Relaxed point defects in HfSiO4 (I41/amd)

Each is one defect in a periodic cell, named by the atoms that it adds and removes. Nearby atoms may have rearranged, and its site needn't be the most stable one. Unless it was free, the lattice is the bulk crystal's, which may come from another functional.

One interstitial Ag atom (AgHf16O64Si16, charge +1), loosely relaxed in r2SCAN:
97
Lattice="6.5821 -6.5821 5.9714 6.5821 6.5821 5.9714 -6.5821 -6.5821 5.9714" pbc="T T T"
Ag 1.572 0.066 2.219
O -1.202 -1.668 2.631
O 1.226 -1.983 2.715
Si -0.026 -1.728 3.751
Hf 3.37 1.711 3.77
O 3.302 -0.43 4.114
O 3.372 -2.872 4.151
O 0.042 -0.428 4.737
O -0.069 -2.883 4.87
Hf 0.005 -4.943 5.223
Si 3.303 -1.638 5.218
O -2.055 -4.871 5.578
O 2.063 -4.933 5.633
O 4.479 -4.925 5.608
O 2.08 1.637 5.604
O 4.501 1.65 5.639
O -4.509 -4.98 5.711
O 2.071 -1.658 6.279
O 4.511 -1.605 6.302
Si -3.21 -4.909 6.698
Si 3.28 -4.933 6.712
Hf -0.002 -1.65 6.724
Hf 6.586 -1.6 6.702
Si 3.274 1.641 6.717
Hf 6.512 4.852 6.672
O -0.016 -6.153 7.136
O 6.3 -6.04 7.132
O 0 -3.717 7.149
O 6.492 -3.632 7.078
O 6.59 0.434 7.124
O 6.544 2.837 7.093
O -2.955 -6.158 7.739
O 3.283 -6.151 7.791
O -3.27 -3.731 7.814
O 3.286 -3.715 7.788
O 3.275 0.427 7.797
O 3.274 2.863 7.787
Hf -3.136 -8.386 8.21
Hf 3.292 -8.223 8.221
Si -0.001 -4.936 8.212
Si 6.401 -4.754 8.209
Hf 3.291 -1.647 8.209
Si 6.581 1.644 8.205
O -1.156 -8.265 8.615
O 1.247 -8.209 8.614
O -1.221 -1.628 8.63
O 1.218 -1.631 8.62
O 5.358 -1.64 8.631
O 7.794 -1.638 8.628
O -1.192 -4.901 9.326
O 1.209 -4.945 9.293
O 5.28 -4.845 9.341
O 7.688 -4.667 9.284
O 5.362 1.644 9.267
O 7.797 1.662 9.282
Si 0.051 -8.229 9.702
Hf 3.246 -4.94 9.718
Si 0.003 -1.629 9.698
Si 6.577 -1.635 9.706
Hf 3.295 1.645 9.695
Hf 9.869 1.626 9.71
O 3.285 -9.448 10.113
O 3.299 -7.013 10.117
O 3.253 -2.866 10.115
O 9.884 -2.847 10.118
O 3.301 -0.428 10.139
O 9.866 -0.427 10.118
O 0.032 -9.442 10.766
O 0.006 -7.004 10.767
O -0.008 -2.857 10.775
O 6.57 -2.836 10.808
O 0.006 -0.438 10.813
O 6.577 -0.418 10.785
Hf -0.026 -11.496 11.178
Si 3.295 -8.232 11.194
Hf 0.007 -4.945 11.196
Hf 6.558 -4.912 11.212
Si 3.283 -1.659 11.201
Si 9.858 -1.634 11.194
O 4.504 -4.972 11.625
O 2.067 -4.943 11.621
O 2.076 -8.236 12.271
O 4.51 -8.22 12.276
O 2.072 -1.663 12.301
O 4.516 -1.724 12.269
O 11.072 -1.661 12.27
O 8.653 -1.64 12.272
Si 3.29 -4.989 12.688
Hf 6.6 -1.644 12.676
O 6.596 -6.155 13.085
O 6.602 -3.727 13.105
O 3.27 -6.185 13.775
O 3.328 -3.782 13.775
Hf 3.284 -8.228 14.169
Si 6.594 -4.95 14.181
O 5.372 -4.958 15.257
O 7.8 -4.95 15.276

One interstitial Ag atom (AgHf16O64Si16, charge +3), loosely relaxed in r2SCAN:
97
Lattice="6.5821 -6.5821 5.9714 6.5821 6.5821 5.9714 -6.5821 -6.5821 5.9714" pbc="T T T"
O 1.25 -1.755 2.59
O -1.186 -1.934 2.748
Hf 3.334 1.635 3.727
Si 0.191 -1.847 3.775
O 3.291 -2.881 4.134
O 3.289 -0.445 4.126
O 0.039 -0.472 4.678
O 0.131 -2.949 4.895
Hf 0.01 -5.006 5.236
Si 3.3 -1.66 5.209
O -4.523 -4.991 5.638
O 2.087 -4.983 5.619
O -2.074 -4.933 5.627
O 2.092 1.611 5.642
O 4.52 1.625 5.631
O 4.548 -4.932 5.671
O 4.517 -1.669 6.289
O 2.071 -1.624 6.284
Hf 6.654 4.841 6.63
Si -3.29 -4.946 6.708
Si 3.289 -4.93 6.696
Hf 6.597 -1.599 6.676
Si 3.31 1.594 6.706
Hf 0.017 -1.693 6.776
O 6.721 -3.664 7.015
O -0.002 -6.174 7.122
O 6.588 0.43 7.113
O 6.574 2.844 7.115
O -0.001 -3.74 7.157
O 6.601 -6.148 7.29
O -3.295 -6.16 7.792
O 3.269 -6.17 7.792
O -3.3 -3.722 7.781
O 3.223 -3.729 7.794
O 3.325 0.403 7.794
O 3.283 2.811 7.783
Hf 3.118 -8.382 8.149
Hf -3.247 -8.241 8.191
Si -0.03 -4.963 8.202
Si 6.774 -4.743 8.155
Hf 3.308 -1.635 8.179
Si 6.594 1.627 8.208
O -1.221 -8.222 8.592
O 1.18 -8.217 8.592
O 5.384 -1.679 8.595
O 7.818 -1.658 8.612
O -1.199 -1.638 8.62
O 1.229 -1.63 8.628
Ag 5.207 -6.595 8.927
O 5.393 -4.672 9.166
O -1.222 -4.961 9.293
O 1.176 -4.965 9.299
O 7.833 -4.848 9.335
O 7.816 1.631 9.269
O 5.381 1.651 9.289
Si -0.03 -8.219 9.682
Hf 3.117 -4.801 9.732
Si 6.596 -1.656 9.677
Si 0.011 -1.631 9.703
Hf 3.308 1.613 9.707
Hf 9.879 1.632 9.676
O 3.224 -9.456 10.092
O 3.33 -7.015 10.088
O 9.929 -2.872 10.122
O 3.28 -2.832 10.104
O 3.325 -0.424 10.094
O 9.907 -0.436 10.118
O -0.003 -9.443 10.728
O -0.002 -7.01 10.763
O 0.019 -2.87 10.77
O 6.574 -2.872 10.77
O 6.589 -0.457 10.771
O 0.001 -0.437 10.819
Hf 0.008 -11.484 11.106
Si 3.307 -8.26 11.191
Hf -0.022 -4.96 11.197
Si 9.913 -1.652 11.194
Si 3.309 -1.615 11.182
Hf 6.652 -4.875 11.264
O 4.518 -4.962 11.526
O 2.078 -4.916 11.604
O 4.554 -8.265 12.226
O 8.658 -1.695 12.249
O 2.09 -1.632 12.248
O 2.092 -8.189 12.251
O 4.518 -1.647 12.255
O 11.1 -1.639 12.333
Si 3.331 -4.953 12.663
Hf 6.558 -1.645 12.659
O 6.584 -6.162 13.052
O 6.599 -3.731 13.091
O 3.327 -6.169 13.74
O 3.341 -3.731 13.734
Hf 3.303 -8.233 14.178
Si 6.591 -4.965 14.16
O 5.381 -4.96 15.245
O 7.808 -4.966 15.235

One interstitial Ag atom (AgHf16O64Si16, charge -1), loosely relaxed in r2SCAN:
97
Lattice="6.5821 -6.5821 5.9714 6.5821 6.5821 5.9714 -6.5821 -6.5821 5.9714" pbc="T T T"
O 1.24 -1.818 2.657
O -1.205 -1.657 2.652
Si 0.028 -1.685 3.729
Hf 3.255 1.689 3.748
O 3.217 -2.783 4.082
O 3.262 -0.393 4.126
O 0.029 -2.881 4.833
O 0.048 -0.452 4.787
Si 3.288 -1.616 5.212
Hf 0.169 -4.946 5.265
O 4.45 -4.47 5.368
O -1.904 -4.874 5.628
O -4.323 -4.766 5.609
O 2.096 1.654 5.646
O 4.518 1.652 5.645
O 2.221 -5.038 5.685
O 2.098 -1.66 6.321
O 4.525 -1.611 6.267
Si 3.604 -5.016 6.742
Si -3.094 -4.815 6.696
Hf 6.603 -1.657 6.722
Hf 0.024 -1.641 6.714
Si 3.305 1.638 6.731
Hf 6.429 4.799 6.7
O 5.239 -5.699 7.025
Ag -5.243 -6.36 7.112
O 6.625 0.407 7.132
O 6.587 2.809 7.122
O 0.026 -6.16 7.172
O 0.076 -3.716 7.155
O 6.57 -3.643 7.157
O -3.094 -6.098 7.76
O -3.2 -3.668 7.826
O 3.412 -3.749 7.812
O 3.311 0.413 7.798
O 3.289 2.856 7.808
O 3.072 -6.166 7.88
Si 6.415 -4.985 8.139
Hf -3.25 -8.287 8.226
Hf 3.261 -8.192 8.245
Si 0.021 -4.931 8.235
Hf 3.315 -1.684 8.2
Si 6.604 1.607 8.222
O -1.211 -8.249 8.648
O 1.216 -8.249 8.626
O -1.198 -1.635 8.609
O 5.377 -1.61 8.628
O 1.237 -1.633 8.668
O 7.821 -1.617 8.656
O -1.212 -4.921 9.301
O 1.202 -4.89 9.345
O 7.751 -4.806 9.334
O 5.385 1.629 9.269
O 7.822 1.643 9.302
O 5.359 -4.921 9.405
Si 0.018 -8.227 9.71
Hf 3.284 -4.945 9.703
Si -0.009 -1.626 9.715
Si 6.588 -1.631 9.714
Hf 3.331 1.661 9.703
Hf 9.893 1.693 9.698
O 3.336 -9.417 10.1
O 3.322 -2.863 10.1
O 9.864 -2.837 10.121
O 9.928 -0.408 10.136
O 3.294 -7.002 10.156
O 3.31 -0.418 10.161
O 0.061 -9.424 10.788
O 0.016 -7 10.767
O -0.054 -2.864 10.78
O 6.555 -2.828 10.811
O -0.097 -0.433 10.82
O 6.596 -0.413 10.795
Hf -0.122 -11.463 11.228
Si 3.313 -8.23 11.21
Hf 0.01 -4.954 11.192
Hf 6.599 -4.923 11.165
Si 3.321 -1.67 11.189
Si 9.825 -1.631 11.197
O 2.081 -4.917 11.625
O 4.526 -4.948 11.642
O 2.101 -8.233 12.292
O 4.537 -8.231 12.275
O 2.087 -1.757 12.253
O 4.516 -1.659 12.291
O 11.006 -1.696 12.307
O 8.615 -1.642 12.264
Si 3.305 -4.945 12.69
Hf 6.584 -1.653 12.697
O 6.651 -6.168 13.084
O 6.62 -3.724 13.11
O 3.281 -6.161 13.76
O 3.325 -3.73 13.771
Hf 3.304 -8.191 14.193
Si 6.635 -4.958 14.174
O 5.381 -4.986 15.193
O 7.825 -4.962 15.281

One interstitial Ag atom (AgHf16O64Si16, charge -3), loosely relaxed in r2SCAN:
97
Lattice="6.5821 -6.5821 5.9714 6.5821 6.5821 5.9714 -6.5821 -6.5821 5.9714" pbc="T T T"
O 1.228 -1.841 2.67
O -1.206 -1.649 2.653
Si 0.016 -1.691 3.735
Hf 3.284 1.694 3.67
O 3.239 -2.78 4.076
O 3.312 -0.391 4.096
O 0.005 -2.886 4.84
O 0.032 -0.46 4.789
Si 3.286 -1.608 5.195
Hf 0.129 -4.965 5.285
O 4.495 -4.496 5.364
O -1.992 -4.938 5.539
O -4.367 -4.709 5.542
O 2.242 -5.012 5.65
O 2.072 1.623 5.641
O 4.51 1.592 5.727
O 2.079 -1.664 6.291
O 4.504 -1.613 6.274
Si 3.623 -5.029 6.707
Hf -0.004 -1.688 6.728
Hf 6.589 -1.652 6.712
Si 3.263 1.612 6.742
Hf 6.505 4.895 6.726
Si -3.098 -5.001 6.776
O 5.29 -5.757 7.012
O 0.198 -6.187 7.089
O -0.098 -3.765 7.141
O 6.637 0.408 7.146
O 6.58 2.842 7.133
O 6.553 -3.658 7.153
Ag -4.934 -6.317 7.458
O 3.096 -6.187 7.835
O 3.392 -3.767 7.785
O -3.26 -3.658 7.776
O 3.249 0.387 7.812
O 3.258 2.845 7.807
O -1.994 -5.753 7.917
Hf -3.216 -8.272 8.201
Hf 3.278 -8.216 8.223
Si -0.328 -5.028 8.217
Si 6.394 -5.003 8.153
Hf 3.294 -1.689 8.198
Si 6.598 1.626 8.217
O -1.17 -8.291 8.618
O 1.241 -8.256 8.637
O 1.212 -1.664 8.636
O 5.355 -1.626 8.617
O 7.796 -1.633 8.635
O -1.212 -1.613 8.653
O 5.37 1.626 9.247
O 1.051 -5.012 9.275
O 7.809 1.658 9.308
O 5.285 -4.94 9.388
O 7.658 -4.711 9.386
Hf 3.163 -4.966 9.644
O -1.204 -4.494 9.56
Si 0.032 -8.224 9.706
Si 0.005 -1.609 9.733
Si 6.57 -1.645 9.697
Hf 3.312 1.659 9.742
Hf 9.897 1.692 9.702
O 3.364 -9.397 10.08
O 3.277 -7.001 10.141
O 3.286 -2.885 10.085
O 9.81 -2.833 10.109
O 3.259 -0.459 10.139
O 9.921 -0.413 10.139
O 0.062 -9.416 10.789
O -0.049 -6.994 10.758
O 6.51 -2.815 10.817
O -0.022 -0.39 10.829
O 6.596 -0.419 10.757
O 0.052 -2.781 10.852
Si 3.303 -8.228 11.2
Hf -0.021 -4.89 11.193
Hf 6.561 -4.924 11.158
Si 3.275 -1.691 11.191
Si 9.841 -1.642 11.192
Hf 0.007 -11.47 11.258
O 2.064 -4.924 11.591
O 4.504 -4.956 11.651
O 2.077 -8.216 12.262
O 4.518 -8.209 12.28
O 2.063 -1.84 12.258
O 8.631 -1.674 12.261
O 11.041 -1.709 12.28
O 4.497 -1.649 12.274
Si 3.275 -4.957 12.681
Hf 6.593 -1.634 12.677
O 6.626 -6.195 13.087
O 6.617 -3.736 13.091
O 3.236 -6.175 13.751
O 3.292 -3.74 13.764
Hf 3.285 -8.233 14.184
Si 6.609 -4.968 14.156
O 5.361 -4.989 15.169
O 7.8 -4.958 15.257

One interstitial Ag atom (AgHf16O64Si16, charge -2, atomic moments summing to 0.8 μB), loosely relaxed in r2SCAN:
97
Lattice="6.5821 -6.5821 5.9714 6.5821 6.5821 5.9714 -6.5821 -6.5821 5.9714" pbc="T T T"
Ag 1.406 0.166 1.322
O 1.158 -2.076 2.67
O -1.235 -1.652 2.663
Si 0.005 -1.729 3.732
Hf 3.263 1.693 3.736
O 3.215 -2.779 4.093
O 3.234 -0.372 4.14
O 0.075 -0.465 4.763
O -0.027 -2.885 4.881
Si 3.281 -1.607 5.207
Hf 0.169 -4.946 5.271
O 4.464 -4.477 5.359
O -4.33 -4.779 5.601
O -1.911 -4.845 5.602
O 4.512 1.645 5.638
O 2.093 1.666 5.648
O 2.223 -5.025 5.687
O 2.096 -1.659 6.326
O 4.519 -1.6 6.265
Si 3.618 -5.01 6.73
Si -3.095 -4.791 6.682
Hf 6.602 -1.654 6.713
Hf 0.022 -1.639 6.718
Si 3.303 1.642 6.728
Hf 6.463 4.785 6.723
O 5.252 -5.689 7.026
O 6.63 0.396 7.136
O 6.561 2.774 7.091
O 0.034 -6.147 7.164
O 0.074 -3.707 7.171
O 6.563 -3.62 7.175
O -3.004 -6.029 7.758
O 3.42 -3.747 7.801
O -3.208 -3.633 7.807
O 3.312 0.415 7.793
O 3.293 2.859 7.804
O 3.085 -6.163 7.868
Si 6.427 -4.985 8.131
Hf -3.311 -8.262 8.213
Hf 3.26 -8.19 8.234
Si 0.024 -4.926 8.238
Hf 3.319 -1.683 8.199
Si 6.608 1.601 8.221
O -1.202 -8.212 8.638
O 1.219 -8.244 8.627
O -1.191 -1.605 8.62
O 5.378 -1.598 8.626
O 1.242 -1.627 8.671
O 7.822 -1.61 8.666
O -1.199 -4.903 9.311
O 1.213 -4.895 9.336
O 7.756 -4.748 9.343
O 5.383 1.634 9.261
O 7.817 1.616 9.312
O 5.369 -4.931 9.402
Si 0.011 -8.222 9.705
Hf 3.295 -4.946 9.693
Si 0.002 -1.612 9.728
Si 6.584 -1.628 9.717
Hf 3.327 1.661 9.705
Hf 9.906 1.715 9.69
O 3.328 -9.413 10.103
O 3.348 -2.869 10.076
O 9.878 -2.831 10.125
O 9.924 -0.4 10.14
O 3.289 -7 10.151
O 3.306 -0.423 10.151
O 0.066 -9.418 10.788
O 0.017 -6.994 10.767
O -0.062 -2.866 10.769
O 6.539 -2.824 10.815
O -0.051 -0.429 10.847
O 6.584 -0.412 10.8
Si 3.31 -8.223 11.209
Hf 0.007 -4.949 11.185
Hf 6.602 -4.924 11.157
Si 3.309 -1.683 11.177
Si 9.832 -1.624 11.202
Hf -0.078 -11.474 11.282
O 4.524 -4.95 11.638
O 2.082 -4.929 11.608
O 2.061 -1.837 12.195
O 2.098 -8.226 12.29
O 4.535 -8.208 12.275
O 4.502 -1.653 12.277
O 11.015 -1.682 12.309
O 8.61 -1.641 12.26
Si 3.297 -4.949 12.685
Hf 6.559 -1.649 12.708
O 6.659 -6.164 13.068
O 6.615 -3.722 13.108
O 3.27 -6.171 13.749
O 3.299 -3.75 13.769
Hf 3.307 -8.179 14.202
Si 6.631 -4.96 14.171
O 5.373 -5.014 15.172
O 7.829 -4.959 15.266

One interstitial Ag atom (AgHf16O64Si16, atomic moments summing to 0.8 μB), loosely relaxed in r2SCAN:
97
Lattice="6.5821 -6.5821 5.9714 6.5821 6.5821 5.9714 -6.5821 -6.5821 5.9714" pbc="T T T"
Ag 1.546 0.067 2.212
O -1.205 -1.657 2.642
O 1.217 -2.118 2.749
Si -0.01 -1.733 3.749
Hf 3.358 1.682 3.751
O 3.364 -0.428 4.147
O 3.381 -2.875 4.157
O 0.04 -0.438 4.756
O -0.096 -2.877 4.891
Hf -0.003 -4.936 5.223
Si 3.32 -1.646 5.222
O 2.053 -4.93 5.634
O 4.462 -4.907 5.591
O -2.063 -4.848 5.562
O 2.076 1.628 5.607
O 4.5 1.643 5.644
O -4.504 -4.973 5.691
O 2.08 -1.661 6.277
O 4.517 -1.624 6.32
Si -3.212 -4.919 6.698
Si 3.274 -4.934 6.706
Hf 0.003 -1.645 6.721
Hf 6.588 -1.596 6.704
Si 3.272 1.637 6.714
Hf 6.55 4.87 6.702
O -0.002 -6.143 7.131
O 6.232 -6.001 7.096
O 6.504 -3.62 7.083
O 6.591 0.435 7.129
O 6.53 2.831 7.085
O -0.007 -3.711 7.157
O -2.858 -6.143 7.718
O 3.276 -6.151 7.786
O -3.286 -3.728 7.808
O 3.282 -3.718 7.782
O 3.274 0.424 7.797
O 3.27 2.86 7.785
Hf -3.184 -8.345 8.207
Hf 3.299 -8.226 8.207
Si -0.007 -4.933 8.215
Si 6.403 -4.757 8.208
Hf 3.295 -1.65 8.208
Si 6.578 1.65 8.205
O -1.156 -8.246 8.608
O 1.252 -8.203 8.618
O -1.215 -1.624 8.635
O 1.222 -1.629 8.62
O 5.363 -1.634 8.634
O 7.798 -1.631 8.633
O -1.189 -4.887 9.334
O 1.21 -4.947 9.289
O 5.273 -4.851 9.34
O 7.666 -4.623 9.311
O 5.355 1.65 9.263
O 7.787 1.64 9.29
Si 0.043 -8.219 9.697
Hf 3.245 -4.943 9.713
Si 0.01 -1.626 9.704
Si 6.58 -1.63 9.711
Hf 3.289 1.641 9.699
Hf 9.863 1.637 9.703
O 3.283 -9.443 10.107
O 3.302 -7.015 10.117
O 3.279 -2.874 10.09
O 9.887 -2.854 10.119
O 3.305 -0.436 10.141
O 9.872 -0.427 10.122
O 0.028 -9.434 10.762
O 0.01 -7 10.772
O 0.003 -2.858 10.769
O 6.56 -2.824 10.819
O 0.02 -0.43 10.812
O 6.574 -0.412 10.786
Hf -0.037 -11.495 11.184
Si 3.297 -8.233 11.195
Hf -0.001 -4.931 11.197
Hf 6.558 -4.907 11.205
Si 3.296 -1.68 11.192
Si 9.868 -1.64 11.196
O 4.5 -4.969 11.627
O 2.066 -4.949 11.615
O 2.077 -8.237 12.27
O 4.505 -8.22 12.284
O 2.081 -1.747 12.264
O 4.523 -1.729 12.261
O 11.08 -1.657 12.274
O 8.653 -1.644 12.268
Si 3.283 -4.983 12.691
Hf 6.591 -1.638 12.684
O 6.592 -6.154 13.089
O 6.602 -3.727 13.105
O 3.266 -6.191 13.77
O 3.314 -3.786 13.782
Hf 3.289 -8.231 14.182
Si 6.592 -4.948 14.18
O 5.371 -4.958 15.255
O 7.8 -4.945 15.27

One interstitial Ag atom (AgHf16O64Si16, charge +2, atomic moments summing to 0.9 μB), loosely relaxed in r2SCAN:
97
Lattice="6.5821 -6.5821 5.9714 6.5821 6.5821 5.9714 -6.5821 -6.5821 5.9714" pbc="T T T"
Ag 1.643 0.217 1.532
O -1.22 -1.717 2.649
O 1.221 -1.733 2.659
Si -0.014 -1.674 3.743
Hf 3.356 1.689 3.788
O 3.269 -0.436 4.089
O 3.33 -2.872 4.161
O 0.015 -2.867 4.832
O -0.013 -0.414 4.771
Hf 0.045 -4.939 5.21
Si 3.285 -1.625 5.222
O 2.082 -4.944 5.641
O 4.493 -4.932 5.626
O -2.002 -4.815 5.555
O 2.074 1.633 5.606
O 4.499 1.64 5.643
O -4.459 -4.914 5.723
O 2.068 -1.634 6.297
O 4.506 -1.606 6.293
Si 3.288 -4.936 6.728
Si -3.114 -4.795 6.68
Hf 0 -1.65 6.73
Hf 6.582 -1.621 6.716
Si 3.268 1.639 6.718
Hf 6.45 4.777 6.688
O -0.016 -6.152 7.132
O 0.002 -3.715 7.149
O 6.511 -3.692 7.096
O 6.596 0.411 7.124
O 6.574 2.811 7.111
O 6.239 -6.113 7.212
O -2.945 -6.114 7.73
O 3.303 -6.15 7.809
O -3.229 -3.695 7.839
O 3.287 -3.715 7.795
O 3.271 0.429 7.802
O 3.267 2.859 7.791
Hf 3.274 -8.225 8.231
Si 0.001 -4.937 8.212
Hf 3.286 -1.648 8.209
Si 6.59 1.609 8.211
Hf -3.161 -8.393 8.255
Si 6.388 -4.789 8.252
O -1.178 -8.262 8.633
O 1.232 -8.213 8.623
O 5.357 -1.661 8.631
O 7.793 -1.655 8.626
O -1.219 -1.612 8.649
O 1.217 -1.628 8.642
O 7.747 -4.91 9.198
O -1.202 -4.929 9.317
O 1.206 -4.946 9.299
O 5.369 1.628 9.261
O 7.805 1.642 9.288
O 5.288 -4.809 9.387
Si 0.038 -8.229 9.709
Hf 3.239 -4.937 9.733
Si 6.578 -1.651 9.708
Si 0.002 -1.625 9.72
Hf 3.313 1.649 9.667
Hf 9.866 1.616 9.723
O 3.267 -9.449 10.119
O 3.299 -7.012 10.125
O 3.255 -2.864 10.118
O 9.849 -2.862 10.132
O 9.863 -0.432 10.131
O 3.311 -0.412 10.16
O 0.02 -9.445 10.777
O 0.005 -7.014 10.779
O -0.033 -2.871 10.782
O 6.609 -2.872 10.79
O 6.568 -0.434 10.787
O 0.013 -0.435 10.851
Hf -0.062 -11.477 11.148
Si 3.292 -8.23 11.202
Hf 0.007 -4.965 11.19
Hf 6.552 -4.939 11.247
Si 3.303 -1.662 11.197
Si 9.833 -1.646 11.202
O 2.063 -4.942 11.626
O 4.5 -4.958 11.651
O 2.075 -8.237 12.283
O 4.511 -8.237 12.281
O 2.066 -1.683 12.288
O 4.507 -1.722 12.29
O 11.048 -1.68 12.278
O 8.639 -1.63 12.288
Si 3.279 -4.976 12.701
Hf 6.596 -1.645 12.683
O 6.594 -6.154 13.105
O 6.6 -3.726 13.117
O 3.272 -6.172 13.789
O 3.293 -3.77 13.796
Hf 3.288 -8.204 14.191
Si 6.597 -4.945 14.192
O 7.794 -4.951 15.299
O 5.369 -4.945 15.266
